Relaxed structures from a DFT study of Cl substituting for Si at the coincidence interface of B20 CoSi(001) with N-terminated TiN(111)

They can include metastable forms and reference structures, such as a clean host or a free molecule. Learned potentials proposed many of the starting structures, and made any amorphous part.

A periodic cell (ClCo72N60Si71Ti45), relaxed in r2SCAN with the first 54 atoms held:
249
Lattice="8.7644 0 0 -4.3822 13.1466 0 0.7467 -0.1852 22.2947" pbc="T T T"
Ti 0.09 1.75 17.892
Ti 5.977 6.956 17.897
Ti 0.124 12.297 17.925
Ti 6.015 1.684 18.019
Ti 1.597 4.384 18.033
Ti 4.493 4.379 17.973
Ti 3.064 6.923 18.027
Ti 3.074 1.722 18.06
Ti 7.395 4.309 18.058
Ti 0.034 7.047 18.051
Ti 1.582 9.596 18.06
Ti 4.477 9.56 18.067
Ti -1.312 9.662 18.142
Ti -2.784 12.291 18.069
Ti 3.059 12.15 18.187
N 5.948 5.239 18.941
N 3.077 0.031 19.008
N 5.958 -0.015 18.958
N 1.532 2.603 18.969
N 4.574 2.638 19.04
N 7.462 2.602 19.043
N 3.011 5.203 19.038
N 0.084 5.272 19.012
N 8.906 0.105 19.114
N 4.559 7.703 19.064
N -1.406 7.953 19.092
N 0.186 10.664 19.104
N 1.567 7.877 19.211
N 3.033 10.432 19.178
N -2.846 10.471 19.238
Co 2.188 0.262 20.638
Si 5.327 7.133 20.629
Co -2.133 9.058 20.647
Co 2.132 9.245 20.639
Co 6.234 0.248 20.744
Si 5.294 2.733 20.652
Si 1.304 2.799 20.677
Si 0.887 11.247 20.675
Si -0.209 4.94 20.756
Co 2.172 4.979 20.778
Co 6.237 5.01 20.767
Si 1.281 7.085 20.806
Si -3.098 11.272 20.809
Si 8.546 0.301 20.894
Co 7.627 2.656 21.034
Co 3.392 11.308 21.538
Si 4.17 0.264 21.617
Si -0.113 9.065 21.648
Si 4.188 4.735 21.657
Co -0.956 6.961 21.7
Si 4.215 9.076 21.666
Co 3.294 2.582 21.787
Co 3.347 6.999 21.851
Co -1.056 11.274 21.852
Co 0.278 1.772 0.299
Co 4.827 1.879 0.504
Si 5.761 4.086 0.536
Si 1.233 4.109 0.636
Co 0.416 6.209 0.632
Co 0.456 10.615 0.632
Co 4.814 10.55 0.624
Si 1.32 12.827 0.608
Si -3.139 12.877 0.632
Co 4.825 6.251 0.671
Si 5.695 8.438 0.67
Si 1.285 8.5 0.714
Si 7.02 1.881 1.278
Si 2.681 1.854 1.482
Co -0.843 3.968 1.537
Co 3.589 4.008 1.543
Si -1.688 6.213 1.455
Si 2.664 10.682 1.464
Co 3.539 12.792 1.52
Si 2.692 6.247 1.553
Co -0.822 8.39 1.573
Co 3.566 8.422 1.595
Si -1.684 10.623 1.569
Co -0.825 12.793 1.552
Co 1.335 0.564 2.786
Co 5.739 0.569 2.762
Si 0.468 2.67 2.806
Si 4.894 2.68 2.803
Co 1.351 4.914 2.801
Co 5.755 4.911 2.781
Co 1.354 9.342 2.838
Co 5.735 9.32 2.839
Si 0.496 7.071 2.868
Si 4.894 7.068 2.866
Si 0.493 11.482 2.866
Si 4.861 11.473 2.852
Si 7.862 0.52 3.637
Si -0.875 4.875 3.649
Si 3.498 0.506 3.671
Co 2.622 2.722 3.686
Co 7.007 2.722 3.688
Si 3.517 4.874 3.661
Co -1.739 7.123 3.723
Co 2.635 7.13 3.728
Si -0.877 9.271 3.706
Si 3.491 9.295 3.697
Co -1.754 11.516 3.741
Co 2.629 11.527 3.718
Co 0.44 1.821 4.97
Co 4.832 1.82 4.973
Si 5.702 4.049 5.007
Si 1.318 4.059 4.997
Co 0.458 6.218 4.993
Co 4.843 6.209 4.987
Si 5.707 8.465 5.042
Co 0.435 10.618 5.008
Co 4.81 10.618 5.009
Si -3.083 12.836 5.037
Si 1.319 8.472 5.053
Si 1.302 12.83 5.054
Si 2.693 1.858 5.84
Si 7.063 1.868 5.849
Si -1.666 6.262 5.841
Si 2.71 6.272 5.838
Co -0.822 4.005 5.859
Co 3.563 3.992 5.86
Co 3.557 8.434 5.909
Si -1.677 10.665 5.891
Si 2.666 10.679 5.885
Co -0.828 12.778 5.927
Co 3.528 12.786 5.916
Co -0.813 8.418 5.95
Co 1.416 4.928 7.124
Co 5.794 4.91 7.123
Co 5.751 0.545 7.174
Co 1.369 0.553 7.162
Si 4.878 2.645 7.226
Si 0.526 2.707 7.154
Si 0.571 7.131 7.229
Si 4.907 7.101 7.176
Co 1.371 9.383 7.16
Co 5.78 9.353 7.152
Si 4.867 11.501 7.214
Si 0.467 11.473 7.404
Si 3.508 4.84 7.98
Si -0.78 4.872 7.981
Si 3.511 0.485 8.096
Si 7.821 0.469 8.095
Co 2.674 2.727 8.085
Co 7.028 2.802 8.117
Co -1.669 7.109 8.062
Co 2.676 7.128 8.063
Si -0.773 9.329 8.149
Si 3.434 9.254 8.077
Co -1.745 11.475 8.158
Co 2.471 11.563 8.424
Co 0.402 1.894 9.191
Co 4.808 6.125 9.178
Co 4.746 10.628 9.223
Si 5.56 3.963 9.329
Co 0.632 6.201 9.267
Si 5.658 8.577 9.31
Co 4.825 1.776 9.418
Si 1.377 4.076 9.389
Si -3.134 12.898 9.4
Co 0.362 10.5 10.032
Cl 6.84 6.264 10.073
Si 7.115 1.882 10.23
Si 2.782 6.058 10.241
Co 3.68 8.176 10.224
Co -1.014 8.275 10.204
Si 1.238 12.838 10.166
Si 1.321 8.204 10.311
Co -1.084 12.847 10.28
Si 2.366 1.871 10.363
Co 3.581 3.851 10.425
Co -0.639 4.119 10.356
Si 2.778 10.353 10.362
Si -2.004 10.533 10.382
Co 3.648 12.888 10.376
N 7.357 2.632 11.823
N 3.016 5.243 11.834
N 1.626 2.457 11.928
N 4.455 2.671 11.925
N 0.067 5.163 11.946
N 1.587 13.028 11.946
N 8.906 -0.053 12.022
N 4.464 7.911 11.993
N -2.741 10.501 11.995
N 0.171 10.531 12.008
N 3.035 0.005 12.076
N -1.337 7.932 12.078
N 1.529 7.852 12.053
N 2.995 10.523 12.075
N 5.91 5.242 12.176
Ti 4.503 0.961 12.913
Ti 0.136 3.464 12.875
Ti 7.439 0.826 12.957
Ti 3.024 3.5 13.002
Ti 5.916 3.559 12.993
Ti 1.498 6.086 13.018
Ti -1.362 6.152 12.974
Ti 4.507 6.182 13.003
Ti 3.055 8.74 12.995
Ti 5.943 8.749 13.041
Ti 0.088 8.826 12.989
Ti -1.291 11.446 12.994
Ti 4.531 11.406 13
Ti 1.572 0.825 13.108
Ti 1.558 11.383 13.148
N 0.095 1.725 14.282
N 3.056 1.741 14.294
N 5.954 1.734 14.259
N 1.551 4.337 14.256
N 7.427 4.334 14.277
N 4.458 4.374 14.294
N 0.103 6.973 14.32
N 3.002 6.99 14.301
N 5.953 7.019 14.305
N -1.339 9.643 14.348
N 4.495 9.631 14.327
N -2.807 12.224 14.335
N 0.118 12.253 14.345
N 3.054 12.252 14.315
N 1.568 9.612 14.368
Ti 3.046 -0.01 15.514
Ti 5.978 0.003 15.506
Ti 1.57 2.61 15.492
Ti 4.499 2.599 15.501
Ti 7.414 2.621 15.456
Ti 0.102 5.213 15.526
Ti 3.024 5.246 15.489
Ti 5.945 5.264 15.493
Ti -1.334 7.884 15.52
Ti 4.462 7.871 15.539
Ti 8.863 -0.058 15.562
Ti 1.573 7.878 15.552
Ti -2.8 10.494 15.57
Ti 0.103 10.486 15.572
Ti 3.054 10.488 15.582
N 1.59 0.855 16.735
N 4.504 0.896 16.719
N 7.422 0.857 16.701
N 0.1 3.497 16.687
N 3.027 3.487 16.709
N 5.968 3.487 16.683
N -1.329 6.125 16.708
N 1.552 6.124 16.739
N 4.476 6.101 16.712
N 3.028 8.725 16.802
N 0.102 8.776 16.793
N 5.963 8.77 16.757
N -1.36 11.382 16.77
N 1.61 11.375 16.755
N 4.499 11.361 16.819

A periodic cell (ClCo72N60Si71Ti45), relaxed in r2SCAN with the first 54 atoms held:
249
Lattice="8.7644 0 0 -4.3822 13.1466 0 0.7467 -0.1852 22.2947" pbc="T T T"
Ti 0.09 1.75 17.892
Ti 5.977 6.956 17.897
Ti 0.124 12.297 17.925
Ti 6.015 1.684 18.019
Ti 1.597 4.384 18.033
Ti 4.493 4.379 17.973
Ti 3.064 6.923 18.027
Ti 3.074 1.722 18.06
Ti 7.395 4.309 18.058
Ti 0.034 7.047 18.051
Ti 1.582 9.596 18.06
Ti 4.477 9.56 18.067
Ti -1.312 9.662 18.142
Ti -2.784 12.291 18.069
Ti 3.059 12.15 18.187
N 5.948 5.239 18.941
N 3.077 0.031 19.008
N 5.958 -0.015 18.958
N 1.532 2.603 18.969
N 4.574 2.638 19.04
N 7.462 2.602 19.043
N 3.011 5.203 19.038
N 0.084 5.272 19.012
N 8.906 0.105 19.114
N 4.559 7.703 19.064
N -1.406 7.953 19.092
N 0.186 10.664 19.104
N 1.567 7.877 19.211
N 3.033 10.432 19.178
N -2.846 10.471 19.238
Co 2.188 0.262 20.638
Si 5.327 7.133 20.629
Co -2.133 9.058 20.647
Co 2.132 9.245 20.639
Co 6.234 0.248 20.744
Si 5.294 2.733 20.652
Si 1.304 2.799 20.677
Si 0.887 11.247 20.675
Si -0.209 4.94 20.756
Co 2.172 4.979 20.778
Co 6.237 5.01 20.767
Si 1.281 7.085 20.806
Si -3.098 11.272 20.809
Si 8.546 0.301 20.894
Co 7.627 2.656 21.034
Co 3.392 11.308 21.538
Si 4.17 0.264 21.617
Si -0.113 9.065 21.648
Si 4.188 4.735 21.657
Co -0.956 6.961 21.7
Si 4.215 9.076 21.666
Co 3.294 2.582 21.787
Co 3.347 6.999 21.851
Co -1.056 11.274 21.852
Co 0.269 1.77 0.301
Co 4.814 1.877 0.508
Si 5.746 4.083 0.537
Si 1.221 4.105 0.636
Co 0.402 6.206 0.63
Co 0.445 10.613 0.637
Co 4.805 10.551 0.626
Si 1.307 12.822 0.61
Si -3.15 12.872 0.633
Co 4.81 6.252 0.673
Si 5.684 8.436 0.673
Si 1.276 8.496 0.717
Si 7.006 1.875 1.282
Si 2.66 1.85 1.484
Co -0.86 3.965 1.534
Co 3.569 4.006 1.543
Si -1.705 6.212 1.457
Si 2.65 10.676 1.469
Co 3.524 12.785 1.522
Si 2.67 6.247 1.556
Co -0.838 8.389 1.573
Co 3.549 8.422 1.596
Si -1.702 10.619 1.574
Co -0.841 12.788 1.554
Co 1.31 0.557 2.788
Co 5.715 0.562 2.763
Si 0.441 2.665 2.808
Si 4.865 2.672 2.803
Co 1.319 4.912 2.8
Co 5.726 4.909 2.774
Co 1.33 9.337 2.844
Co 5.71 9.317 2.844
Si 0.465 7.067 2.872
Si 4.864 7.068 2.868
Si 0.469 11.474 2.875
Si 4.836 11.464 2.862
Si 7.833 0.508 3.64
Si 3.467 0.495 3.672
Co 2.586 2.72 3.69
Co 6.976 2.715 3.688
Si -0.91 4.87 3.65
Si 3.476 4.871 3.657
Co -1.774 7.122 3.723
Co 2.596 7.132 3.734
Si -0.907 9.263 3.714
Si 3.461 9.285 3.708
Co 2.604 11.515 3.727
Co -1.782 11.506 3.753
Co 0.398 1.815 4.966
Co 4.793 1.807 4.965
Si 5.657 4.048 4.986
Si 1.269 4.061 5.008
Co 0.405 6.214 4.996
Co 4.771 6.215 4.974
Co 0.398 10.608 5.019
Co 4.775 10.602 5.024
Si -3.117 12.824 5.042
Si 1.273 8.46 5.072
Si 5.665 8.452 5.059
Si 1.267 12.817 5.055
Si 2.656 1.852 5.837
Si -1.715 6.269 5.846
Si 7.024 1.861 5.854
Co -0.872 4.009 5.869
Co 3.514 4 5.853
Si 2.64 6.269 5.856
Co 3.507 8.415 5.928
Si -1.718 10.645 5.913
Si 2.627 10.663 5.903
Co -0.861 12.757 5.938
Co 3.499 12.767 5.918
Co -0.859 8.412 5.951
Co 5.732 4.934 7.043
Co 1.315 4.947 7.142
Co 1.335 0.543 7.154
Co 5.701 0.527 7.164
Si 0.454 2.702 7.15
Si 4.849 2.659 7.199
Si 4.84 7.069 7.196
Co 5.744 9.317 7.184
Co 1.319 9.368 7.181
Si 4.832 11.474 7.238
Si 0.461 7.117 7.282
Si 0.427 11.454 7.432
Co 2.617 2.709 8.048
Si 3.437 4.859 7.959
Si 3.481 0.492 8.094
Si 7.776 0.457 8.075
Co 6.975 2.77 8.065
Si -0.941 4.871 8.063
Co -1.793 7.062 8.089
Co 2.568 7.133 8.11
Si 3.394 9.228 8.096
Si -0.839 9.265 8.178
Co -1.777 11.455 8.189
Co 2.457 11.548 8.412
Co 0.362 1.858 9.167
Co 4.79 6.112 9.193
Co 4.728 10.559 9.237
Co 0.435 6.186 9.337
Co 4.817 1.785 9.409
Si 1.28 4.073 9.355
Si 5.615 8.41 9.381
Si -3.151 12.887 9.396
Cl 5.473 3.904 9.842
Co 0.337 10.51 10.006
Si 7.141 1.808 10.234
Co 3.371 3.939 10.168
Si 2.675 6.065 10.227
Co -1.059 8.223 10.245
Si 1.22 12.843 10.174
Si 1.235 8.212 10.255
Co 3.607 8.155 10.278
Co -1.103 12.86 10.28
Si 2.314 1.897 10.354
Si 6.901 6.132 10.37
Si -2.033 10.444 10.368
Si 2.755 10.362 10.362
Co 3.648 12.841 10.381
Co -0.59 4.086 10.49
N 7.407 2.624 11.803
N 3.01 5.232 11.817
N 1.644 2.455 11.945
N 6.069 5.486 11.892
N 1.595 13.02 11.949
N 8.919 -0.062 12.021
N 0.09 5.171 11.977
N 1.566 7.856 11.998
N 4.486 7.938 11.98
N -2.738 10.493 11.992
N 0.173 10.528 11.992
N 3.049 -0.01 12.076
N 4.509 2.605 12.066
N -1.337 7.88 12.075
N 2.997 10.513 12.073
Ti 0.168 3.464 12.938
Ti 4.546 6.189 12.914
Ti 7.456 0.83 12.959
Ti 4.52 0.917 12.97
Ti 3.069 3.503 12.95
Ti 5.946 3.513 12.987
Ti 1.521 6.083 13.005
Ti 3.063 8.731 13.022
Ti 0.103 8.813 12.955
Ti -1.286 11.429 12.988
Ti 4.533 11.401 12.993
Ti 1.587 0.816 13.102
Ti -1.307 6.159 13.135
Ti 5.965 8.747 13.054
Ti 1.568 11.369 13.147
N 4.509 4.407 14.229
N 0.112 1.72 14.288
N 3.065 1.736 14.312
N 5.984 1.747 14.256
N 1.582 4.336 14.255
N 7.439 4.344 14.268
N 0.146 6.998 14.332
N 3.031 6.996 14.281
N 5.953 7.02 14.304
N -1.325 9.636 14.341
N 4.503 9.632 14.329
N -2.797 12.22 14.335
N 3.063 12.247 14.314
N 0.126 12.251 14.35
N 1.576 9.614 14.363
Ti 3.049 -0.021 15.525
Ti 5.995 0.018 15.503
Ti 1.592 2.61 15.493
Ti 4.515 2.615 15.495
Ti 7.429 2.645 15.45
Ti 0.123 5.219 15.548
Ti 3.052 5.253 15.457
Ti 5.965 5.268 15.478
Ti -1.317 7.899 15.536
Ti 1.576 7.885 15.537
Ti 4.488 7.866 15.531
Ti 8.872 -0.053 15.56
Ti -2.795 10.492 15.566
Ti 0.114 10.492 15.561
Ti 3.065 10.491 15.586
N 1.596 0.857 16.736
N 4.509 0.901 16.716
N 7.429 0.862 16.701
N 0.115 3.501 16.692
N 3.039 3.492 16.706
N 5.974 3.493 16.68
N -1.32 6.127 16.712
N 1.571 6.125 16.737
N 4.483 6.1 16.704
N 3.038 8.724 16.797
N 0.114 8.777 16.797
N 5.969 8.772 16.762
N -1.354 11.38 16.77
N 1.615 11.382 16.752
N 4.504 11.361 16.818

A periodic cell (ClCo72N60Si71Ti45), relaxed in r2SCAN with the first 54 atoms held:
249
Lattice="8.7644 0 0 -4.3822 13.1466 0 0.7467 -0.1852 22.2947" pbc="T T T"
Ti 0.09 1.75 17.892
Ti 5.977 6.956 17.897
Ti 0.124 12.297 17.925
Ti 6.015 1.684 18.019
Ti 1.597 4.384 18.033
Ti 4.493 4.379 17.973
Ti 3.064 6.923 18.027
Ti 3.074 1.722 18.06
Ti 7.395 4.309 18.058
Ti 0.034 7.047 18.051
Ti 1.582 9.596 18.06
Ti 4.477 9.56 18.067
Ti -1.312 9.662 18.142
Ti -2.784 12.291 18.069
Ti 3.059 12.15 18.187
N 5.948 5.239 18.941
N 3.077 0.031 19.008
N 5.958 -0.015 18.958
N 1.532 2.603 18.969
N 4.574 2.638 19.04
N 7.462 2.602 19.043
N 3.011 5.203 19.038
N 0.084 5.272 19.012
N 8.906 0.105 19.114
N 4.559 7.703 19.064
N -1.406 7.953 19.092
N 0.186 10.664 19.104
N 1.567 7.877 19.211
N 3.033 10.432 19.178
N -2.846 10.471 19.238
Co 2.188 0.262 20.638
Si 5.327 7.133 20.629
Co -2.133 9.058 20.647
Co 2.132 9.245 20.639
Co 6.234 0.248 20.744
Si 5.294 2.733 20.652
Si 1.304 2.799 20.677
Si 0.887 11.247 20.675
Si -0.209 4.94 20.756
Co 2.172 4.979 20.778
Co 6.237 5.01 20.767
Si 1.281 7.085 20.806
Si -3.098 11.272 20.809
Si 8.546 0.301 20.894
Co 7.627 2.656 21.034
Co 3.392 11.308 21.538
Si 4.17 0.264 21.617
Si -0.113 9.065 21.648
Si 4.188 4.735 21.657
Co -0.956 6.961 21.7
Si 4.215 9.076 21.666
Co 3.294 2.582 21.787
Co 3.347 6.999 21.851
Co -1.056 11.274 21.852
Co 0.278 1.771 0.296
Co 4.826 1.879 0.5
Si 5.758 4.083 0.533
Si 1.23 4.105 0.634
Co 0.412 6.202 0.625
Co 4.817 10.548 0.617
Co 0.458 10.614 0.623
Si 1.321 12.826 0.602
Si -3.138 12.877 0.626
Co 4.823 6.248 0.666
Si 5.692 8.433 0.661
Si 1.283 8.496 0.704
Si 7.02 1.879 1.271
Si -1.692 6.203 1.45
Si 2.681 1.855 1.48
Co -0.846 3.962 1.531
Co 3.586 4.004 1.538
Si 2.687 6.237 1.548
Si 2.668 10.677 1.455
Co -0.824 12.793 1.544
Co 3.542 12.79 1.511
Co -0.823 8.38 1.562
Co 3.566 8.412 1.583
Si -1.683 10.617 1.56
Co 5.743 0.569 2.748
Co 1.338 0.563 2.776
Si 0.466 2.666 2.805
Si 4.892 2.678 2.798
Co 1.344 4.903 2.798
Co 5.749 4.902 2.777
Co 1.358 9.33 2.818
Co 5.736 9.307 2.821
Si 0.499 11.477 2.84
Si 4.868 11.467 2.836
Si 0.489 7.056 2.857
Si 4.887 7.057 2.858
Si 7.868 0.518 3.624
Si -0.885 4.862 3.649
Si 3.502 0.505 3.656
Co 2.619 2.72 3.689
Co 7.005 2.721 3.684
Si 3.505 4.86 3.66
Co -1.747 7.104 3.708
Co 2.628 7.109 3.715
Si -0.883 9.254 3.684
Si 3.495 9.277 3.678
Co -1.748 11.509 3.72
Co 2.636 11.516 3.697
Co 0.443 1.817 4.967
Co 4.825 1.822 4.961
Si 5.69 4.038 5.011
Si 1.306 4.052 5.011
Co 0.438 6.197 4.981
Co 4.823 6.19 4.97
Si 1.304 8.439 5.013
Si 5.708 8.444 5.029
Co 0.441 10.602 4.958
Co 4.838 10.598 4.974
Si -3.062 12.833 5.019
Si 1.311 12.833 5.012
Si 2.702 1.859 5.843
Si 7.06 1.88 5.837
Si -1.687 6.249 5.836
Si 2.682 6.249 5.837
Si 2.7 10.644 5.837
Co -0.838 4.007 5.881
Co 3.553 3.984 5.879
Co -0.825 8.399 5.898
Co 3.554 8.396 5.875
Si -1.663 10.642 5.868
Co -0.822 12.78 5.897
Co 3.559 12.793 5.869
Co 5.738 0.554 7.112
Co 1.367 4.938 7.144
Co 5.756 4.902 7.128
Si 4.886 7.077 7.149
Co 1.35 9.321 7.08
Co 5.815 9.316 7.148
Co 1.426 0.537 7.152
Si 0.515 2.699 7.152
Si 0.503 7.111 7.25
Si 0.487 11.426 7.218
Si 4.929 11.479 7.16
Si 4.853 2.64 7.291
Si 7.859 0.505 8.006
Si 3.473 4.829 8.006
Co -1.737 7.069 8.027
Si 3.395 9.231 8.031
Co 2.639 11.55 8.014
Si 3.624 0.503 8.147
Co 2.647 2.712 8.086
Co 7.006 2.754 8.118
Si -0.877 4.874 8.053
Co 2.615 7.116 8.057
Si -0.771 9.227 8.173
Co -1.653 11.434 8.176
Co 0.425 1.855 9.174
Co 4.781 6.152 9.165
Co 4.793 10.535 9.151
Co 0.487 6.184 9.314
Si 5.638 8.366 9.322
Si 1.336 4.079 9.378
Si 5.675 4.086 9.352
Si -3.065 12.873 9.359
Co 4.793 2.006 9.656
Cl 1.54 11.844 9.901
Si 7.099 1.797 10.236
Si 2.692 6.085 10.207
Co 3.592 8.19 10.2
Co -0.014 10.315 10.2
Co 3.729 12.816 10.241
Si 2.368 1.892 10.344
Co -1.127 8.058 10.281
Si 1.211 8.179 10.331
Co -1.085 12.848 10.275
Co -0.687 4.046 10.373
Co 3.537 3.974 10.392
Si 6.763 5.97 10.408
Si -2.175 10.388 10.424
Si 3.132 10.358 10.505
N 7.394 2.642 11.797
N 4.504 2.671 11.768
N 3.01 5.274 11.812
N 1.648 2.458 11.909
N 0.048 5.165 11.947
N 8.866 -0.081 12.009
N 6.008 5.416 11.971
N 4.438 7.932 12
N 3.043 -0.006 12.056
N -1.367 7.882 12.115
N 1.52 7.853 12.063
N -2.785 10.488 12.056
N 0.157 10.509 12.082
N 5.953 -0.034 12.187
N 2.986 10.514 12.175
Ti 4.525 0.986 12.871
Ti 0.152 3.475 12.873
Ti 7.423 0.859 12.955
Ti 3.041 3.514 12.966
Ti 5.934 3.569 12.969
Ti 1.511 6.082 13.01
Ti 4.51 6.204 12.975
Ti 0.078 8.819 13.013
Ti -1.304 11.441 13.014
Ti 1.569 0.82 13.073
Ti -1.319 6.167 13.123
Ti 3.037 8.717 13.053
Ti 5.936 8.742 13.068
Ti 4.518 11.437 13.076
Ti 1.545 11.463 13.159
N 5.955 1.784 14.249
N 1.567 4.331 14.242
N 4.49 4.4 14.218
N 0.106 1.731 14.288
N 3.056 1.751 14.28
N 7.426 4.349 14.259
N 0.127 6.985 14.347
N 3.006 6.989 14.299
N 5.939 7.016 14.324
N -2.806 12.235 14.345
N -1.349 9.634 14.37
N 1.559 9.614 14.404
N 4.485 9.626 14.364
N 0.099 12.242 14.382
N 3.054 12.257 14.366
Ti 7.418 2.645 15.444
Ti 3.036 0 15.509
Ti 5.976 0.03 15.519
Ti 1.579 2.62 15.484
Ti 4.501 2.626 15.469
Ti 0.11 5.2 15.532
Ti 3.047 5.238 15.46
Ti 5.937 5.256 15.476
Ti -1.335 7.889 15.546
Ti 4.465 7.866 15.547
Ti 8.87 -0.051 15.578
Ti 1.561 7.856 15.564
Ti -2.806 10.488 15.588
Ti 0.101 10.475 15.588
Ti 3.045 10.474 15.614
N 1.593 0.865 16.736
N 4.502 0.911 16.715
N 7.421 0.869 16.703
N 0.107 3.495 16.689
N 3.03 3.491 16.701
N 5.966 3.492 16.674
N -1.325 6.117 16.711
N 1.558 6.113 16.741
N 4.476 6.095 16.712
N 3.028 8.716 16.81
N 0.104 8.771 16.806
N 5.962 8.766 16.771
N -1.361 11.387 16.774
N 1.605 11.386 16.759
N 4.495 11.365 16.825
